Relaxed point defects in Li2B2Se5 (Cmcm)

Each is one defect in a periodic cell, named by the atoms that it adds and removes. Nearby atoms may have rearranged, and its site needn't be the most stable one. Unless it was free, the lattice is the bulk crystal's, which may come from another functional.

One Li vacancy (B12Li11Se30, charge -1), loosely relaxed in r2SCAN+rVV10:
53
Lattice="0 -6.6968 7.1728 -8.4787 -3.3484 -7.1728 8.4787 -3.3484 -7.1728" pbc="T T T"
B -1.503 -9.157 -8.964
B 1.466 -9.149 -8.965
Se -0.024 -7.899 -8.979
Se -5.163 -5.185 -9.022
Se 5.145 -5.199 -8.965
Se -1.188 -4.335 -8.971
Se 1.182 -4.333 -8.973
Li 3.907 -6.721 -7.181
Li -3.958 -6.581 -7.178
B -1.455 -10.933 -5.375
Se -1.181 -9.022 -5.404
Se 1.191 -9.008 -5.375
Se -5.152 -8.198 -5.386
Se 5.159 -8.229 -5.394
Se -7.295 -5.66 -5.409
Se 7.289 -5.7 -5.393
Se 0.036 -5.518 -5.405
Se 3.348 -4.865 -5.399
B -1.48 -4.294 -5.363
B 1.499 -4.246 -5.399
Se 0.03 -12.18 -5.349
B 1.518 -10.918 -5.327
Se -3.312 -4.879 -5.327
Li 4.538 -10.059 -3.591
Li -4.579 -10.033 -3.55
Li -3.806 -6.689 -3.592
Li 3.911 -6.699 -3.594
Li -4.585 -3.369 -3.648
Li 4.538 -3.33 -3.585
Se -3.322 -8.506 -1.873
B 1.494 -2.458 -1.857
B -1.499 -9.118 -1.829
B 1.48 -9.126 -1.782
Se 3.333 -8.525 -1.78
Se 0.002 -7.874 -1.788
Se -7.281 -7.71 -1.767
Se 7.306 -7.713 -1.782
Se -5.169 -5.194 -1.794
Se 5.139 -5.166 -1.79
Se -1.172 -4.38 -1.787
Se 1.202 -4.368 -1.819
B -1.487 -2.472 -1.814
Se -0.01 -1.216 -1.841
Li 4.601 -10.044 -0.009
Li -3.951 -6.81 -0.013
Li 3.907 -6.678 0.011
Se -1.193 -9.08 1.78
Se 1.164 -9.04 1.788
Se -5.144 -8.207 1.839
Se 5.175 -8.194 1.779
Se 0.019 -5.493 1.796
B -1.479 -4.257 1.782
B 1.489 -4.22 1.784

One B vacancy (B11Li12Se30, charge +1), loosely relaxed in r2SCAN+rVV10:
53
Lattice="0 -6.6968 7.1728 -8.4787 -3.3484 -7.1728 8.4787 -3.3484 -7.1728" pbc="T T T"
Se -5.158 -5.125 -8.964
Se 5.158 -5.112 -8.958
Se 0.004 -7.702 -8.861
B -1.47 -8.98 -8.835
B 1.499 -8.926 -8.798
Li -3.968 -6.666 -7.165
Li 4.428 -3.416 -7.175
Li 4.062 -6.669 -7.149
B 1.445 -4.342 -5.451
Se -0.194 -12.297 -5.405
B -1.709 -11.016 -5.411
Se 1.229 -10.44 -5.379
Se -1.204 -9.158 -5.387
Se -5.088 -8.219 -5.363
Se -0.038 -5.59 -5.408
Se 3.28 -4.975 -5.386
Se -3.355 -4.874 -5.388
B -1.497 -4.313 -5.446
Se 5.221 -8.21 -5.339
Se -7.233 -5.707 -5.181
Se 7.363 -5.721 -5.179
Li 4.651 -10.086 -3.645
Li -4.578 -10.048 -3.614
Li -3.891 -6.674 -3.606
Li 3.995 -6.673 -3.598
Li 4.395 -3.374 -3.597
Li -4.481 -3.313 -3.577
Se 1.143 -10.861 -2.282
Se -1.156 -10.92 -2.078
B -1.494 -8.995 -1.95
B 1.469 -8.945 -1.967
Se 3.331 -8.48 -1.879
Se -0.022 -7.722 -1.888
Se -3.341 -8.461 -1.818
Se 5.153 -5.112 -1.788
Se -1.18 -4.276 -1.775
Se 1.184 -4.262 -1.784
B -1.475 -2.368 -1.777
B 1.467 -2.356 -1.784
Se -0.008 -1.097 -1.792
Se -5.114 -5.112 -1.704
Se 7.353 -7.557 -1.551
Se -7.297 -7.496 -1.329
Li -4.534 -10.039 -0.001
Li 3.898 -6.666 0.001
Li -3.806 -6.708 0.065
Se -1.189 -9.105 1.613
Se 1.168 -9.128 1.592
Se -5.053 -8.265 1.784
Se 4.964 -8.333 1.751
Se 0.074 -5.527 1.844
B -1.408 -4.279 1.876
B 1.549 -4.266 1.872

One B vacancy (B11Li12Se30, charge -1), loosely relaxed in r2SCAN+rVV10:
53
Lattice="0 -6.6968 7.1728 -8.4787 -3.3484 -7.1728 8.4787 -3.3484 -7.1728" pbc="T T T"
B -1.465 -9.159 -8.938
B 1.5 -9.162 -8.937
Se 0.019 -7.905 -8.895
Se -5.138 -5.158 -8.925
Se 5.167 -5.19 -8.944
Se -1.158 -4.352 -8.936
Se 1.211 -4.377 -8.915
Li 3.909 -6.71 -7.193
Li 4.519 -3.392 -7.166
Li -3.811 -6.702 -7.14
Se -0.066 -11.913 -5.387
B -1.674 -10.818 -5.385
Se 1.267 -9.958 -5.394
Se -1.386 -8.942 -5.392
Se -5.119 -8.18 -5.388
Se 5.188 -8.156 -5.388
Se -7.266 -5.627 -5.378
Se 7.322 -5.635 -5.382
Se -0.059 -5.473 -5.367
Se 3.255 -4.928 -5.373
Se -3.38 -4.781 -5.38
B -1.527 -4.198 -5.377
B 1.434 -4.235 -5.373
Li -4.453 -10.05 -3.634
Li 4.572 -10.077 -3.632
Li -3.812 -6.701 -3.629
Li 3.933 -6.701 -3.569
Li 4.514 -3.38 -3.577
Li -4.68 -3.24 -3.618
Se 0.032 -7.9 -1.883
Se -7.275 -7.717 -1.862
B 1.501 -9.169 -1.844
B -1.462 -9.145 -1.843
Se 3.344 -8.551 -1.817
Se -3.298 -8.505 -1.809
Se 7.313 -7.716 -1.836
Se -5.136 -5.19 -1.81
Se 5.167 -5.182 -1.801
Se -1.154 -4.363 -1.789
Se 1.218 -4.33 -1.788
B -1.469 -2.456 -1.774
B 1.499 -2.42 -1.772
Se 0 -1.183 -1.773
Li -4.636 -9.904 0.029
Li -3.926 -6.722 0.036
Li 4.009 -6.722 0.047
Se -1.208 -8.989 1.799
Se 1.161 -9.018 1.803
Se 5.052 -8.347 1.795
Se -5.118 -8.109 1.798
Se 0.037 -5.447 1.77
B -1.448 -4.195 1.783
B 1.523 -4.191 1.789

One B vacancy (B11Li12Se30, charge -3), loosely relaxed in r2SCAN+rVV10:
53
Lattice="0 -6.6968 7.1728 -8.4787 -3.3484 -7.1728 8.4787 -3.3484 -7.1728" pbc="T T T"
Se -1.158 -4.342 -9.122
Se 1.203 -4.32 -9.147
B -1.507 -9.139 -8.997
Se -0.073 -7.871 -9.028
Se -5.178 -5.206 -8.996
Se 5.132 -5.159 -8.733
B 1.398 -9.084 -8.278
Li -3.912 -6.808 -7.226
Li -4.479 -3.442 -7.111
Li 3.717 -6.723 -7.035
Se 1.459 -8.92 -6.216
Se -0.824 -9.194 -5.606
Se 0.168 -12.494 -5.472
B -1.115 -11.152 -5.491
Se -5.244 -8.273 -5.414
Se -7.338 -5.708 -5.372
Se -3.315 -5.166 -5.368
Se -0.058 -5.238 -5.416
Se 3.232 -4.771 -5.359
B -1.658 -4.12 -5.368
B 1.429 -3.956 -5.384
Se 5.078 -8.141 -5.278
Se 7.252 -5.667 -5.347
Li -4.568 -10.111 -3.681
Li 4.634 -3.293 -3.699
Li 3.798 -6.626 -3.609
Li 4.615 -10.095 -3.518
Li -4.151 -6.761 -3.537
Li -4.445 -3.49 -3.51
B -1.498 -9.142 -1.92
Se -3.351 -8.57 -1.893
Se -0.028 -7.868 -1.868
Se 5.099 -5.189 -1.874
B 1.462 -9.117 -1.844
Se 3.306 -8.503 -1.791
Se 7.284 -7.714 -1.808
Se -7.297 -7.623 -1.847
Se 1.154 -4.347 -1.818
B 1.444 -2.44 -1.801
Se -5.164 -5.213 -1.656
Se -1.219 -4.349 -1.73
B -1.516 -2.434 -1.661
Se -0.03 -1.182 -1.713
Li 4.022 -6.737 0.034
Li -4.018 -6.747 0.098
Li 4.592 -9.934 0.163
Se -1.692 -8.861 1.832
Se 1.143 -8.785 1.784
Se 5.352 -8.091 1.807
B 1.397 -4.273 1.837
Se -4.344 -8.458 1.888
Se -0.096 -5.507 1.851
B -1.551 -4.216 1.885

One B vacancy (B11Li12Se30, charge -2, atomic moments summing to 0.6 μB), loosely relaxed in r2SCAN+rVV10:
53
Lattice="0 -6.6968 7.1728 -8.4787 -3.3484 -7.1728 8.4787 -3.3484 -7.1728" pbc="T T T"
Se -1.133 -4.355 -9.129
Se 1.228 -4.335 -9.148
B -1.526 -9.075 -9.015
Se -0.061 -7.844 -9.017
Se -5.172 -5.171 -9.004
Se 5.137 -5.186 -8.743
B 1.369 -9.044 -8.176
Li -3.939 -6.79 -7.219
Li 3.768 -6.715 -7.053
Li -4.364 -3.444 -7.094
Se 1.391 -8.819 -6.124
Se 0.145 -12.393 -5.826
B -1.169 -11.065 -5.584
Se -0.901 -9.123 -5.608
Se -5.216 -8.313 -5.399
Se -0.108 -5.293 -5.39
Se 3.205 -4.778 -5.38
B -1.685 -4.149 -5.351
B 1.38 -4.024 -5.398
Se 5.112 -8.127 -5.27
Se -7.283 -5.728 -5.286
Se 7.307 -5.66 -5.329
Se -3.353 -5.176 -5.332
Li 4.53 -3.303 -3.675
Li -4.505 -10.094 -3.643
Li 3.766 -6.629 -3.625
Li 4.613 -10.13 -3.541
Li -4.139 -6.771 -3.505
Li -4.443 -3.476 -3.511
B -1.46 -9.15 -1.943
B 1.501 -9.129 -1.871
Se -3.307 -8.566 -1.887
Se 0.014 -7.883 -1.923
Se 7.223 -7.659 -1.862
Se 5.083 -5.15 -1.909
Se 3.343 -8.514 -1.807
Se 1.179 -4.343 -1.784
B 1.458 -2.433 -1.818
Se -0.031 -1.195 -1.776
Se -1.19 -4.36 -1.705
B -1.51 -2.451 -1.677
Se -5.196 -5.257 -1.589
Se -7.405 -7.669 -1.531
Li 4.036 -6.742 0.002
Li 4.559 -9.966 0.127
Li -3.893 -6.749 0.121
Se -1.665 -8.889 1.812
Se 1.067 -8.852 1.752
Se 5.376 -8.151 1.83
B 1.435 -4.298 1.833
Se -4.435 -8.447 1.869
Se -0.074 -5.507 1.859
B -1.521 -4.205 1.891

One Se vacancy (B12Li12Se29, charge +2), loosely relaxed in r2SCAN+rVV10:
53
Lattice="0 -6.6968 7.1728 -8.4787 -3.3484 -7.1728 8.4787 -3.3484 -7.1728" pbc="T T T"
Se -1.266 -4.412 -9.359
Se -5.107 -5.229 -9.066
Se -0.014 -7.917 -8.96
Se 5.213 -5.238 -8.902
B 1.487 -9.157 -8.803
B -1.516 -9.106 -8.764
Se -1.135 -11.045 -8.193
Li -4.583 -3.481 -7.252
Li 4.5 -3.398 -7.255
Li -3.959 -6.697 -7.159
Li 4.014 -6.717 -7.101
B -1.727 -10.537 -6.254
Se 1.163 -8.931 -5.519
Se 0.029 -5.487 -5.535
B -1.468 -4.247 -5.467
B 1.497 -4.209 -5.451
Se -5.144 -8.228 -5.371
Se -3.332 -4.835 -5.411
Se 3.358 -4.804 -5.391
Se 5.165 -8.282 -5.315
Se -7.317 -5.7 -5.27
Se -1.181 -9.005 -5.217
Se 7.279 -5.733 -5.246
B 1.717 -10.528 -4.573
Li 3.854 -6.72 -3.694
Li -4.629 -10.05 -3.619
Li -3.896 -6.708 -3.615
Li 4.617 -3.399 -3.571
Li 4.813 -10.098 -3.494
Li -4.431 -3.397 -3.495
Se 1.08 -11.025 -2.622
B 1.449 -9.104 -2.043
B -1.538 -9.203 -1.892
Se 3.277 -8.581 -1.906
Se -0.056 -7.941 -1.769
Se 5.131 -5.25 -1.778
Se -1.122 -4.412 -1.762
Se 1.24 -4.403 -1.835
B 1.52 -2.495 -1.836
Se 0.047 -1.232 -1.778
Se -3.358 -8.564 -1.742
Se -5.149 -5.238 -1.741
B -1.418 -2.504 -1.742
Se -7.246 -7.71 -1.36
Li 3.547 -6.644 -0.122
Li -3.856 -6.726 0.056
Se 5.192 -8.111 1.478
Se -1.184 -9.041 1.718
Se 1.177 -9.002 1.716
Se 0.023 -5.524 1.932
B -1.473 -4.294 1.893
B 1.49 -4.254 1.882
Se -5.274 -8.204 2.04

One Se vacancy (B12Li12Se29, charge +1, atomic moments summing to 0.6 μB), loosely relaxed in r2SCAN+rVV10:
53
Lattice="0 -6.6968 7.1728 -8.4787 -3.3484 -7.1728 8.4787 -3.3484 -7.1728" pbc="T T T"
Se -1.59 -4.595 -9.209
Se -5.147 -5.21 -9.049
Se -0.007 -7.883 -8.916
Se 5.165 -5.215 -8.891
B -1.502 -9.086 -8.763
B 1.493 -9.133 -8.802
Li -4.512 -3.441 -7.263
Li -3.918 -6.663 -7.192
Li 3.974 -6.669 -7.071
B -1.652 -10.585 -6.292
Se 1.301 -8.998 -5.534
Se 0.08 -5.48 -5.507
Se -5.15 -8.215 -5.391
Se -3.293 -4.877 -5.396
B -1.438 -4.265 -5.45
B 1.526 -4.179 -5.409
Se 5.165 -8.239 -5.294
Se -7.294 -5.672 -5.28
Se 3.4 -4.731 -5.331
Se -1.04 -9.157 -5.159
Se 7.3 -5.702 -5.24
B 1.896 -10.612 -4.575
Li 3.806 -6.703 -3.669
Li -4.498 -10.038 -3.605
Li -3.894 -6.694 -3.604
Li -4.444 -3.343 -3.551
Li 4.659 -10.071 -3.479
Li 4.793 -3.244 -3.523
Se 1.241 -11.143 -2.754
B 1.376 -9.241 -2.109
B -1.696 -9.387 -1.882
Se 3.159 -8.515 -1.893
Se -3.433 -8.493 -1.766
Se -0.164 -8.145 -1.759
Se -5.156 -5.177 -1.751
Se 5.148 -5.231 -1.785
Se 1.19 -4.375 -1.813
B 1.485 -2.47 -1.819
Se 0.004 -1.22 -1.752
Se -1.176 -4.395 -1.741
B -1.469 -2.484 -1.723
Se -7.248 -7.696 -1.425
Se 7.341 -7.703 -1.087
Li 4.381 -10.035 -0.134
Li 3.531 -6.635 -0.136
Li -3.845 -6.695 0.037
Se 5.218 -8.103 1.413
Se -1.185 -9.055 1.762
Se 1.179 -8.978 1.769
Se -5.112 -8.237 1.867
Se 0.017 -5.497 1.948
B -1.475 -4.259 1.911
B 1.492 -4.233 1.88

One interstitial Li atom (B12Li13Se30, charge +1), relaxed in r2SCAN+rVV10:
55
Lattice="0 -6.6968 7.1728 -8.4787 -3.3484 -7.1728 8.4787 -3.3484 -7.1728" pbc="T T T"
B -1.391 -9.112 -9.029
Se 0.101 -7.88 -8.985
B 1.561 -9.158 -8.948
Se -5.257 -5.236 -8.941
Se 5.046 -5.122 -8.905
Se -1.116 -4.374 -8.931
Se 1.255 -4.286 -8.882
Li -3.943 -6.738 -7.22
Li -4.634 -3.373 -7.162
Li 3.818 -6.672 -7.145
Se -5.207 -8.438 -5.508
B 1.597 -10.922 -5.354
Se 1.261 -9.015 -5.386
Se -7.239 -5.748 -5.408
Se 7.348 -5.682 -5.362
Se -0.051 -5.496 -5.392
Se -3.407 -4.944 -5.409
Se 3.251 -4.787 -5.35
B -1.575 -4.294 -5.387
B 1.401 -4.21 -5.372
Se 0.155 -12.226 -5.297
B -1.341 -10.999 -5.267
Se -1.11 -9.083 -5.328
Se 5.118 -8.133 -5.34
Li -3.932 -6.777 -3.605
Li 3.864 -6.627 -3.574
Li -4.577 -3.351 -3.573
Li -4.601 -10.123 -3.548
Li 4.588 -9.977 -3.534
Li 4.505 -3.329 -3.55
Se -0.05 -7.878 -1.852
Se 5.248 -5.123 -1.888
B -1.506 -9.185 -1.783
Se -3.352 -8.597 -1.807
Se -7.24 -7.713 -1.753
Se 7.347 -7.681 -1.804
Se -5.068 -5.22 -1.774
Se -1.332 -4.356 -1.775
Se 1.04 -4.364 -1.815
B 1.485 -9.074 -1.745
B 1.365 -2.458 -1.746
B -1.603 -2.435 -1.742
Se -0.107 -1.194 -1.727
Se 3.286 -8.332 -1.612
Li -3.818 -6.692 0.006
Li 4.743 -6.671 0.038
Li 4.573 -10.001 0.078
Li 1.648 -6.893 0.13
Se -1.332 -9.069 1.82
Se -5.038 -8.183 1.802
B 1.483 -4.313 1.773
B -1.509 -4.218 1.81
Se 1.034 -8.995 1.909
Se 5.29 -8.264 1.931
Se -0.045 -5.513 1.885

One interstitial B atom (B13Li12Se30, charge +1), loosely relaxed in r2SCAN+rVV10:
55
Lattice="0 -6.6968 7.1728 -8.4787 -3.3484 -7.1728 8.4787 -3.3484 -7.1728" pbc="T T T"
B 1.676 -9.062 -9.037
Se 5.132 -5.042 -9.02
Se 1.025 -4.294 -8.987
Se -5.204 -5.286 -8.944
Se 0.144 -7.862 -8.802
B -1.299 -9.136 -8.704
Se -0.735 -11.071 -8.297
Li -3.912 -6.704 -7.187
Li 4.013 -6.613 -7.219
Li 4.493 -3.363 -7.129
B 0.024 -10.723 -6.413
B 1.485 -10.684 -5.613
Se -5.142 -8.25 -5.471
Se 5.184 -8.201 -5.464
Se -3.345 -4.789 -5.523
B -1.485 -4.226 -5.498
Se -7.273 -5.682 -5.42
Se -0.023 -5.501 -5.433
B 1.473 -4.256 -5.397
Se -1.06 -9.297 -5.25
Se 7.321 -5.698 -5.301
Se 3.319 -4.898 -5.319
Se 0.043 -12.282 -5.038
Se 1.255 -8.918 -4.548
B -1.457 -11.116 -4.33
Li -3.845 -6.636 -3.758
Li -4.584 -3.115 -3.791
Li 4.555 -10.046 -3.731
Li -4.842 -10.123 -3.613
Li 3.985 -6.806 -3.627
Li 4.47 -3.426 -3.508
B 1.289 -9.102 -2.425
Se -1.324 -11.039 -2.196
Se -7.019 -7.635 -2.044
Se -5.021 -5.016 -2.012
B -1.669 -9.042 -1.948
Se 3.187 -8.59 -1.939
Se -3.51 -8.527 -1.949
Se 1.077 -4.397 -1.851
Se -1.29 -4.326 -1.869
Se -0.197 -7.834 -1.824
B 1.418 -2.505 -1.799
B -1.536 -2.408 -1.842
Se -0.017 -1.2 -1.815
Se 5.322 -5.364 -1.643
Li -3.866 -6.598 -0.184
Li -4.702 -10.032 -0.098
Li 3.802 -6.825 0.009
Se -5.171 -8.08 1.502
Se -1.181 -9.024 1.615
Se 1.184 -9.043 1.695
Se 0.029 -5.506 1.733
B 1.506 -4.244 1.711
B -1.448 -4.253 1.758
Se 5.21 -8.195 2.07

One interstitial B atom (B13Li12Se30, charge +3), loosely relaxed in r2SCAN+rVV10:
55
Lattice="0 -6.6968 7.1728 -8.4787 -3.3484 -7.1728 8.4787 -3.3484 -7.1728" pbc="T T T"
B -1.373 -8.95 -9.457
B 1.554 -9.018 -9.495
Se 0.119 -7.741 -8.911
Se 5.131 -5.194 -8.888
Se -5.218 -5.219 -8.816
B 0.263 -10.68 -7.16
Li -3.798 -6.685 -7.208
Li 3.853 -6.702 -7.213
Li -4.638 -3.359 -7.103
Li 4.562 -3.406 -7.1
Se 0.879 -9.138 -5.924
Se -0.044 -12.091 -5.688
Se -0.03 -5.431 -5.609
Se 3.266 -4.898 -5.453
Se -3.326 -4.816 -5.464
B -1.495 -4.171 -5.494
B 1.456 -4.194 -5.49
Se -1.431 -8.961 -5.335
Se -5.101 -8.174 -5.304
Se 5.215 -8.133 -5.26
B 1.447 -10.892 -4.855
B -1.601 -10.923 -4.844
Se -7.203 -5.708 -4.524
Se 7.356 -5.712 -4.491
Li -3.585 -6.648 -3.631
Li 3.763 -6.614 -3.603
Li 4.218 -3.383 -3.553
Li -4.337 -3.31 -3.62
Li -4.841 -10.172 -3.534
Li 4.765 -10.104 -3.549
Se 1.197 -11.005 -2.752
Se -1.205 -11.122 -2.673
B -1.543 -9.19 -2.1
B 1.478 -9.087 -2.113
Se 3.292 -8.577 -1.889
Se -5.033 -5.247 -1.893
Se 5.192 -5.211 -1.887
Se -3.347 -8.64 -1.848
Se -0.058 -7.985 -1.77
Se -7.17 -7.679 -1.687
Se -1.229 -4.44 -1.738
Se 1.137 -4.414 -1.711
B -1.531 -2.53 -1.657
B 1.429 -2.512 -1.62
Se 7.329 -7.506 -1.493
Se -0.059 -1.273 -1.523
Li -3.775 -6.685 0.009
Li 3.957 -6.721 0.059
Se -1.185 -8.967 1.77
Se 1.181 -8.976 1.761
Se 0.056 -5.462 1.819
Se -5.175 -8.07 1.85
Se 5.055 -8.264 1.954
B -1.442 -4.273 2.102
B 1.566 -4.276 2.055

One interstitial B atom (B13Li12Se30, charge -1), loosely relaxed in r2SCAN+rVV10:
55
Lattice="0 -6.6968 7.1728 -8.4787 -3.3484 -7.1728 8.4787 -3.3484 -7.1728" pbc="T T T"
Se -0.5 -5.727 -12.089
B 1.639 -9.049 -9.117
Se -0.02 -7.997 -9.052
Se 5.232 -5.017 -9.057
Se 1.241 -4.248 -8.984
B -1.494 -9.244 -8.772
Se -5.107 -5.133 -8.814
Se -1.119 -4.232 -8.849
B 0.553 -11.132 -7.471
Li 4.08 -6.62 -7.236
Li -3.821 -6.687 -7.127
B 1.008 -11.538 -5.935
Se 0.909 -9.409 -5.752
Se 5.062 -8.432 -5.491
Se -7.522 -5.659 -5.369
Se 0.202 -5.511 -5.4
Se 3.507 -4.874 -5.399
Se -3.137 -4.83 -5.413
B -1.283 -4.261 -5.394
B 1.672 -4.236 -5.392
Se -5.214 -8.024 -5.338
Se 7.077 -5.853 -5.335
B -1.808 -11.015 -5.193
Se -1.37 -9.097 -5.242
Li -4.423 -3.179 -3.774
Li 4.149 -10.126 -3.74
Li 4.083 -6.735 -3.643
Li -3.849 -6.523 -3.541
Li 4.553 -3.317 -3.499
Li -4.758 -9.832 -3.406
Se -5.146 -4.769 -2.022
Se 0.087 -7.776 -1.865
B -1.397 -9.028 -1.803
B 1.551 -9.044 -1.818
Se 3.4 -8.451 -1.802
Se -3.243 -8.428 -1.808
Se -6.62 -7.632 -1.798
Se 5.185 -5.144 -1.784
Se -1.159 -4.249 -1.808
B -1.423 -2.33 -1.842
Se 0.072 -1.093 -1.76
Se 1.211 -4.272 -1.738
B 1.529 -2.371 -1.692
Se 7.137 -7.743 -1.012
Li -4.477 -6.789 -0.216
Li -4.385 -9.977 0.002
Li 4.739 -9.863 0.043
Li 3.913 -6.574 0.052
Se -5.488 -8.46 1.659
Se -1 -9.056 1.803
Se 1.362 -9.017 1.807
B -1.587 -4.426 1.789
B 1.379 -4.188 1.825
Se -0.01 -5.558 1.859
Se 4.769 -8.07 2.032

One interstitial B atom (B13Li12Se30, charge -3), loosely relaxed in r2SCAN+rVV10:
55
Lattice="0 -6.6968 7.1728 -8.4787 -3.3484 -7.1728 8.4787 -3.3484 -7.1728" pbc="T T T"
B 1.337 -9.192 -9.647
Se 5.183 -5.016 -9.02
Se -1.175 -4.442 -8.981
Se 1.198 -4.4 -8.973
B -1.518 -9.165 -8.927
Se -0.061 -7.91 -8.934
Se -5.204 -5.093 -8.943
Li 4.495 -6.968 -7.557
Li -4.033 -6.681 -7.24
Li 4.616 -3.354 -7.142
B 1.485 -10.943 -5.489
Se -3.241 -4.832 -5.494
Se 0.004 -12.208 -5.439
B -1.499 -10.968 -5.389
Se -1.216 -9.054 -5.368
Se 1.158 -9.036 -5.417
Se 3.39 -4.914 -5.389
B -1.4 -4.244 -5.4
Se -5.021 -8.161 -5.252
Se 5.164 -8.209 -5.261
Se 0.08 -5.494 -5.292
B 1.576 -4.249 -5.33
Se 7.323 -5.777 -5.137
Se -7.302 -5.744 -4.617
Li -4.705 -10.037 -3.561
Li 4.512 -10.041 -3.616
Li -4.302 -3.371 -3.559
Li 3.867 -6.67 -3.509
Li -3.643 -6.565 -3.536
Li 4.4 -3.341 -3.455
Se -5.248 -5.253 -2.084
Se -0.05 -1.74 -1.851
B -1.492 -9.231 -1.79
B 1.467 -9.186 -1.788
Se -3.312 -8.563 -1.79
Se -0.033 -7.954 -1.794
Se 5.118 -5.21 -1.764
Se 3.307 -8.571 -1.746
Se -7.333 -7.709 -1.741
Se 7.254 -7.741 -1.72
Se 1.684 -4.957 -1.674
B -1.658 -2.83 -1.736
Se -1.884 -4.729 -1.605
B 1.599 -2.797 -1.306
Li -3.73 -6.477 -0.228
Li 3.465 -6.359 -0.166
Li -4.576 -10.055 -0.05
B 1.538 -3.834 -0.065
B 1.535 -4.211 1.547
Se -5.141 -8.188 1.696
Se -1.105 -9.043 1.752
Se 1.261 -9.036 1.829
Se 5.146 -8.236 1.848
Se 0.063 -5.571 2.042
B -1.418 -4.365 1.985

One interstitial B atom (B13Li12Se30, charge +2, atomic moments summing to 0.7 μB), loosely relaxed in r2SCAN+rVV10:
55
Lattice="0 -6.6968 7.1728 -8.4787 -3.3484 -7.1728 8.4787 -3.3484 -7.1728" pbc="T T T"
B 1.585 -9.148 -9.414
B -1.426 -9.037 -9.326
Se 0.125 -7.855 -8.872
Se 5.124 -5.16 -8.883
Se -5.253 -5.159 -8.821
B 0.228 -10.824 -7.26
Li 3.852 -6.69 -7.227
Li -3.84 -6.64 -7.228
Li 4.591 -3.35 -7.091
Se 0.867 -9.225 -5.963
Se -0.045 -12.16 -5.662
Se -0.043 -5.42 -5.663
Se 3.257 -4.887 -5.479
Se -3.341 -4.782 -5.498
B -1.505 -4.158 -5.522
B 1.448 -4.191 -5.516
Se -1.396 -9.004 -5.293
Se -5.09 -8.177 -5.337
Se 5.208 -8.143 -5.286
B 1.432 -10.93 -4.868
B -1.583 -10.976 -4.81
Se -7.225 -5.798 -4.46
Se 7.35 -5.795 -4.433
Li -3.647 -6.601 -3.632
Li 3.815 -6.562 -3.588
Li -4.357 -3.278 -3.63
Li 4.182 -3.332 -3.577
Li -4.857 -10.116 -3.534
Li 4.78 -10.068 -3.55
Se 1.218 -11.011 -2.752
Se -1.184 -11.145 -2.644
B -1.517 -9.189 -2.135
B 1.509 -9.087 -2.128
Se -3.323 -8.633 -1.889
Se 3.318 -8.558 -1.903
Se -5.031 -5.137 -1.926
Se 5.18 -5.007 -1.949
Se -0.03 -7.994 -1.77
Se -1.237 -4.417 -1.767
Se 1.128 -4.379 -1.738
B -1.544 -2.508 -1.664
Se -6.922 -7.774 -1.566
B 1.407 -2.475 -1.628
Se -0.083 -1.245 -1.527
Se 7.053 -7.517 -1.264
Li -3.908 -6.658 -0.072
Li -4.678 -9.978 0.04
Li 4.29 -6.645 -0.012
Se -1.183 -8.958 1.771
Se 1.182 -8.975 1.759
Se 0.055 -5.506 1.771
Se -5.166 -8.072 1.876
Se 5.048 -8.258 2.004
B -1.437 -4.318 2.104
B 1.564 -4.327 2.057

One interstitial B atom (B13Li12Se30, charge -2, atomic moments summing to 0.6 μB), loosely relaxed in r2SCAN+rVV10:
55
Lattice="0 -6.6968 7.1728 -8.4787 -3.3484 -7.1728 8.4787 -3.3484 -7.1728" pbc="T T T"
B 1.318 -9.192 -9.688
Se -0.086 -7.929 -8.961
Se 5.197 -4.987 -9.022
Se -1.203 -4.449 -8.985
Se 1.168 -4.409 -8.97
B -1.529 -9.202 -8.927
Se -5.179 -5.178 -8.896
Li 4.426 -6.936 -7.561
Li -3.872 -6.72 -7.187
B 1.478 -10.933 -5.457
Se -3.207 -4.826 -5.492
Se -0.015 -12.182 -5.428
B -1.501 -10.928 -5.387
Se -1.193 -9.022 -5.373
Se 1.179 -9.021 -5.424
Se 3.422 -4.885 -5.377
B -1.369 -4.233 -5.382
Se 5.142 -8.23 -5.3
Se -5.07 -8.14 -5.281
Se 0.114 -5.481 -5.31
B 1.604 -4.228 -5.327
Se 7.281 -5.758 -5.157
Se -7.332 -5.676 -4.689
Li 4.497 -10.032 -3.622
Li -3.691 -6.576 -3.563
Li -4.297 -3.351 -3.574
Li -4.754 -10.014 -3.527
Li 3.893 -6.694 -3.538
Li 4.543 -3.374 -3.477
Se -5.278 -5.224 -2.129
B -1.507 -9.235 -1.784
B 1.451 -9.201 -1.769
Se -3.333 -8.58 -1.802
Se -0.043 -7.962 -1.757
Se 7.26 -7.773 -1.768
Se -7.324 -7.721 -1.801
Se 1.593 -4.889 -1.757
Se 3.284 -8.56 -1.748
Se 5.101 -5.258 -1.723
B -1.679 -2.819 -1.702
Se -0.042 -1.699 -1.654
Se -1.891 -4.699 -1.623
B 1.593 -2.803 -1.408
Li -3.844 -6.513 -0.23
B 1.508 -3.964 -0.125
Li -4.571 -10.042 -0.017
Li 4.62 -10.031 0.025
Li 3.782 -6.592 0.051
B 1.498 -4.15 1.525
Se -5.155 -8.195 1.722
Se -1.073 -9.031 1.82
Se 5.134 -8.197 1.844
Se 1.292 -9.014 1.875
B -1.456 -4.346 1.949
Se 0.041 -5.543 1.969
